Relaxed surfaces of AlPt2Zn5 (P4/mmm)

Miller indices refer to the conventional cell with roughly a = 3.7 Å, c = 8.0 Å. A slab's termination, or an adsorbate's site, needn't be the most stable one. Unless it was free, the lattice is the bulk crystal's, which may come from another functional.

A (112) slab (4 Al, 8 Pt and 20 Zn atoms), relaxed in RPBE:
32
Lattice="5.4201 0 0 0 9.753 0 0 0 21.0037" pbc="T T F"
Zn 1.37 4.165 6.77
Zn 4.051 4.165 6.77
Zn 0 1.765 6.864
Zn 1.385 9.112 7.015
Zn 4.035 9.112 7.015
Pt 2.71 1.777 7.213
Al 0 6.473 7.156
Pt 2.71 6.642 7.222
Al 2.71 5.201 9.236
Zn 1.303 2.774 9.259
Zn 4.117 2.774 9.259
Zn 2.71 0.304 9.387
Pt 0 0.372 9.375
Zn 1.324 7.667 9.392
Zn 4.097 7.667 9.392
Pt 0 5.189 9.603
Pt 2.71 3.774 11.401
Zn 1.387 1.297 11.611
Zn 4.034 1.297 11.611
Pt 2.71 8.592 11.629
Zn 0 8.659 11.617
Zn 1.407 6.189 11.745
Zn 4.013 6.189 11.745
Al 0 3.763 11.768
Pt 0 2.321 13.782
Al 2.71 2.49 13.848
Pt 0 7.187 13.791
Zn 1.325 9.604 13.988
Zn 4.095 9.604 13.988
Zn 2.71 7.198 14.14
Zn 1.341 4.799 14.234
Zn 4.08 4.799 14.234

A (112) slab with C added as an adsorbate (8 Al, 1 C, 16 Pt and 40 Zn atoms), relaxed in RPBE with the first 32 atoms held:
65
Lattice="-10.8401 0 0 -5.4201 -9.753 0 0 0 21.0037" pbc="T T F"
Zn -12.21 -5.588 5.52
Zn -9.471 -5.588 5.52
Zn -6.79 -5.588 5.52
Zn -4.051 -5.588 5.52
Zn -10.84 -7.988 5.614
Zn -5.42 -7.988 5.614
Zn -9.455 -0.641 5.765
Zn -6.805 -0.641 5.765
Zn -4.035 -0.641 5.765
Zn -1.385 -0.641 5.765
Al -10.84 -3.28 5.906
Al -5.42 -3.28 5.906
Pt -13.55 -7.976 5.963
Pt -8.13 -7.976 5.963
Pt -8.13 -3.111 5.972
Pt -2.71 -3.111 5.972
Zn -12.143 -6.979 8.009
Zn -9.537 -6.979 8.009
Zn -6.723 -6.979 8.009
Zn -4.117 -6.979 8.009
Al -8.13 -4.552 7.986
Al -2.71 -4.552 7.986
Zn -13.55 -9.449 8.137
Pt -10.84 -9.381 8.125
Zn -8.13 -9.449 8.137
Pt -5.42 -9.381 8.125
Zn -9.517 -2.086 8.142
Zn -6.744 -2.086 8.142
Zn -4.097 -2.086 8.142
Zn -1.324 -2.086 8.142
Pt -10.84 -4.564 8.353
Pt -5.42 -4.564 8.353
Pt -8.157 -5.963 10.13
Pt -13.621 -5.99 10.161
Zn -14.893 -8.469 10.332
Zn -12.263 -8.466 10.34
Zn -9.504 -8.466 10.33
Pt -8.15 -1.173 10.343
Pt -2.756 -1.173 10.367
Zn -10.88 -1.103 10.394
Zn -5.461 -1.112 10.358
Zn -6.885 -8.488 10.521
Al -10.877 -5.994 10.513
Al -5.505 -5.996 10.466
Zn -12.249 -3.566 10.505
Zn -9.454 -3.566 10.498
Zn -4.021 -3.569 10.481
Zn -6.843 -3.548 10.474
Pt -10.906 -7.504 12.51
Pt -5.122 -7.329 12.53
Al -8.424 -7.084 12.524
Pt -5.405 -2.591 12.545
Pt -10.774 -2.611 12.59
Al -13.433 -7.331 12.725
Zn -4.102 -0.202 12.672
C -6.882 -8.272 12.777
Zn -9.442 -0.212 12.77
Zn -6.732 -0.164 12.81
Zn -3.987 -4.962 12.934
Zn -6.732 -4.926 12.925
Zn -2.684 -2.665 12.915
Zn -8.078 -2.511 12.924
Zn -12.082 -4.988 13.004
Zn -1.284 -0.471 13.039
Zn -9.439 -4.809 13.121

A (112) slab with C added as an adsorbate (8 Al, 1 C, 16 Pt and 40 Zn atoms), relaxed in RPBE with the first 32 atoms held:
65
Lattice="-10.8401 0 0 -5.4201 -9.753 0 0 0 21.0037" pbc="T T F"
Zn -12.21 -5.588 5.52
Zn -9.471 -5.588 5.52
Zn -6.79 -5.588 5.52
Zn -4.051 -5.588 5.52
Zn -10.84 -7.988 5.614
Zn -5.42 -7.988 5.614
Zn -9.455 -0.641 5.765
Zn -6.805 -0.641 5.765
Zn -4.035 -0.641 5.765
Zn -1.385 -0.641 5.765
Al -10.84 -3.28 5.906
Al -5.42 -3.28 5.906
Pt -13.55 -7.976 5.963
Pt -8.13 -7.976 5.963
Pt -8.13 -3.111 5.972
Pt -2.71 -3.111 5.972
Zn -12.143 -6.979 8.009
Zn -9.537 -6.979 8.009
Zn -6.723 -6.979 8.009
Zn -4.117 -6.979 8.009
Al -8.13 -4.552 7.986
Al -2.71 -4.552 7.986
Zn -13.55 -9.449 8.137
Pt -10.84 -9.381 8.125
Zn -8.13 -9.449 8.137
Pt -5.42 -9.381 8.125
Zn -9.517 -2.086 8.142
Zn -6.744 -2.086 8.142
Zn -4.097 -2.086 8.142
Zn -1.324 -2.086 8.142
Pt -10.84 -4.564 8.353
Pt -5.42 -4.564 8.353
Pt -8.13 -5.986 10.111
Pt -13.55 -5.985 10.169
Zn -14.873 -8.491 10.346
Zn -12.227 -8.491 10.346
Zn -9.501 -8.466 10.391
Zn -6.759 -8.466 10.391
Zn -10.821 -1.16 10.385
Pt -8.13 -1.19 10.357
Zn -5.439 -1.16 10.385
Pt -2.71 -1.162 10.388
Al -10.824 -6.011 10.485
Al -5.436 -6.011 10.485
Zn -12.246 -3.573 10.49
Zn -9.431 -3.584 10.51
Zn -6.829 -3.584 10.51
Zn -4.014 -3.573 10.49
C -8.13 -9.116 12.059
Pt -10.969 -7.409 12.521
Pt -5.291 -7.409 12.521
Al -8.13 -7.153 12.469
Al -13.55 -7.371 12.612
Pt -10.844 -2.693 12.598
Pt -5.416 -2.693 12.598
Zn -9.444 -0.222 12.751
Zn -6.816 -0.222 12.751
Zn -2.71 -2.731 12.908
Zn -8.13 -2.643 12.901
Zn -4.269 -0.367 12.88
Zn -1.151 -0.367 12.88
Zn -12.187 -5.035 12.996
Zn -9.529 -5.002 13.043
Zn -6.732 -5.002 13.043
Zn -4.073 -5.035 12.996

A (112) slab (8 Al, 16 Pt and 40 Zn atoms), relaxed in RPBE with the first 32 atoms held:
64
Lattice="-10.8401 0 0 -5.4201 -9.753 0 0 0 21.0037" pbc="T T F"
Zn -12.21 -5.588 5.52
Zn -9.471 -5.588 5.52
Zn -6.79 -5.588 5.52
Zn -4.051 -5.588 5.52
Zn -10.84 -7.988 5.614
Zn -5.42 -7.988 5.614
Zn -9.455 -0.641 5.765
Zn -6.805 -0.641 5.765
Zn -4.035 -0.641 5.765
Zn -1.385 -0.641 5.765
Al -10.84 -3.28 5.906
Al -5.42 -3.28 5.906
Pt -13.55 -7.976 5.963
Pt -8.13 -7.976 5.963
Pt -8.13 -3.111 5.972
Pt -2.71 -3.111 5.972
Zn -12.143 -6.979 8.009
Zn -9.537 -6.979 8.009
Zn -6.723 -6.979 8.009
Zn -4.117 -6.979 8.009
Al -8.13 -4.552 7.986
Al -2.71 -4.552 7.986
Zn -13.55 -9.449 8.137
Pt -10.84 -9.381 8.125
Zn -8.13 -9.449 8.137
Pt -5.42 -9.381 8.125
Zn -9.517 -2.086 8.142
Zn -6.744 -2.086 8.142
Zn -4.097 -2.086 8.142
Zn -1.324 -2.086 8.142
Pt -10.84 -4.564 8.353
Pt -5.42 -4.564 8.353
Pt -13.541 -5.987 10.149
Pt -8.121 -5.985 10.146
Zn -14.866 -8.459 10.356
Zn -12.223 -8.458 10.36
Zn -9.445 -8.457 10.361
Zn -6.805 -8.457 10.361
Pt -8.127 -1.165 10.383
Pt -2.706 -1.167 10.379
Zn -10.835 -1.092 10.361
Zn -5.416 -1.094 10.362
Al -10.828 -5.994 10.512
Al -5.408 -5.996 10.509
Zn -12.246 -3.566 10.49
Zn -9.425 -3.567 10.489
Zn -6.826 -3.568 10.489
Zn -4.004 -3.567 10.489
Pt -10.831 -7.432 12.532
Pt -5.417 -7.432 12.528
Pt -10.836 -2.569 12.533
Pt -5.418 -2.573 12.533
Al -13.545 -7.28 12.611
Al -8.125 -7.275 12.622
Zn -9.502 -0.151 12.746
Zn -4.086 -0.158 12.745
Zn -1.323 -0.161 12.747
Zn -6.744 -0.155 12.753
Zn -8.126 -2.567 12.9
Zn -2.707 -2.566 12.901
Zn -12.176 -4.96 12.983
Zn -9.495 -4.955 12.991
Zn -6.755 -4.96 12.991
Zn -4.073 -4.962 12.99

A (112) slab with O added as an adsorbate (8 Al, 1 O, 16 Pt and 40 Zn atoms), relaxed in RPBE with the first 32 atoms held:
65
Lattice="-10.8401 0 0 -5.4201 -9.753 0 0 0 21.0037" pbc="T T F"
Zn -12.21 -5.588 5.52
Zn -9.471 -5.588 5.52
Zn -6.79 -5.588 5.52
Zn -4.051 -5.588 5.52
Zn -10.84 -7.988 5.614
Zn -5.42 -7.988 5.614
Zn -9.455 -0.641 5.765
Zn -6.805 -0.641 5.765
Zn -4.035 -0.641 5.765
Zn -1.385 -0.641 5.765
Al -10.84 -3.28 5.906
Al -5.42 -3.28 5.906
Pt -13.55 -7.976 5.963
Pt -8.13 -7.976 5.963
Pt -8.13 -3.111 5.972
Pt -2.71 -3.111 5.972
Zn -12.143 -6.979 8.009
Zn -9.537 -6.979 8.009
Zn -6.723 -6.979 8.009
Zn -4.117 -6.979 8.009
Al -8.13 -4.552 7.986
Al -2.71 -4.552 7.986
Zn -13.55 -9.449 8.137
Pt -10.84 -9.381 8.125
Zn -8.13 -9.449 8.137
Pt -5.42 -9.381 8.125
Zn -9.517 -2.086 8.142
Zn -6.744 -2.086 8.142
Zn -4.097 -2.086 8.142
Zn -1.324 -2.086 8.142
Pt -10.84 -4.564 8.353
Pt -5.42 -4.564 8.353
Pt -13.55 -5.98 10.177
Pt -8.13 -6.004 10.157
Zn -14.866 -8.462 10.324
Zn -12.234 -8.462 10.324
Pt -8.13 -1.165 10.325
Zn -9.448 -8.455 10.369
Zn -6.812 -8.455 10.369
Pt -2.71 -1.154 10.39
Zn -10.842 -1.092 10.375
Zn -5.419 -1.092 10.375
Al -10.817 -5.982 10.517
Al -5.443 -5.982 10.517
Zn -9.419 -3.58 10.534
Zn -6.841 -3.58 10.534
Zn -12.241 -3.549 10.488
Zn -4.019 -3.549 10.488
Pt -10.892 -7.475 12.486
Pt -5.368 -7.475 12.486
Al -13.55 -7.341 12.632
Pt -10.814 -2.554 12.567
Pt -5.446 -2.554 12.567
Al -8.13 -7.242 12.703
Zn -4.088 -0.125 12.75
Zn -1.332 -0.125 12.75
Zn -8.13 -2.432 12.837
Zn -9.52 -0.129 12.775
Zn -6.74 -0.129 12.775
Zn -12.271 -4.988 12.945
Zn -3.989 -4.988 12.945
Zn -2.71 -2.53 12.884
Zn -9.769 -4.885 13.2
Zn -6.491 -4.885 13.2
O -8.13 -5.807 13.784

A (112) slab with O added as an adsorbate (8 Al, 1 O, 16 Pt and 40 Zn atoms), relaxed in RPBE with the first 32 atoms held:
65
Lattice="-10.8401 0 0 -5.4201 -9.753 0 0 0 21.0037" pbc="T T F"
Zn -12.21 -5.588 5.52
Zn -9.471 -5.588 5.52
Zn -6.79 -5.588 5.52
Zn -4.051 -5.588 5.52
Zn -10.84 -7.988 5.614
Zn -5.42 -7.988 5.614
Zn -9.455 -0.641 5.765
Zn -6.805 -0.641 5.765
Zn -4.035 -0.641 5.765
Zn -1.385 -0.641 5.765
Al -10.84 -3.28 5.906
Al -5.42 -3.28 5.906
Pt -13.55 -7.976 5.963
Pt -8.13 -7.976 5.963
Pt -8.13 -3.111 5.972
Pt -2.71 -3.111 5.972
Zn -12.143 -6.979 8.009
Zn -9.537 -6.979 8.009
Zn -6.723 -6.979 8.009
Zn -4.117 -6.979 8.009
Al -8.13 -4.552 7.986
Al -2.71 -4.552 7.986
Zn -13.55 -9.449 8.137
Pt -10.84 -9.381 8.125
Zn -8.13 -9.449 8.137
Pt -5.42 -9.381 8.125
Zn -9.517 -2.086 8.142
Zn -6.744 -2.086 8.142
Zn -4.097 -2.086 8.142
Zn -1.324 -2.086 8.142
Pt -10.84 -4.564 8.353
Pt -5.42 -4.564 8.353
Pt -8.13 -5.979 10.141
Pt -13.549 -6.005 10.175
Zn -14.88 -8.464 10.344
Zn -12.221 -8.465 10.343
Zn -9.442 -8.47 10.422
Zn -6.818 -8.47 10.422
Al -10.815 -6 10.449
Al -5.446 -6 10.45
Pt -8.13 -1.158 10.372
Pt -2.711 -1.168 10.383
Zn -10.85 -1.081 10.396
Zn -5.41 -1.081 10.396
Zn -12.244 -3.571 10.473
Zn -9.433 -3.556 10.493
Zn -6.828 -3.556 10.493
Zn -4.016 -3.573 10.473
Pt -10.908 -7.354 12.48
Pt -5.352 -7.353 12.48
Al -13.549 -7.328 12.647
Pt -10.858 -2.587 12.559
Pt -5.404 -2.588 12.559
Zn -9.449 -0.164 12.748
Zn -6.813 -0.163 12.748
Al -8.128 -7.337 12.826
Zn -2.711 -2.661 12.805
Zn -8.131 -2.605 12.867
Zn -12.176 -4.979 12.981
Zn -9.497 -4.988 12.964
Zn -6.763 -4.988 12.964
Zn -4.086 -4.98 12.983
Zn -4.254 -0.21 12.957
Zn -1.168 -0.211 12.96
O -8.131 -8.921 13.665
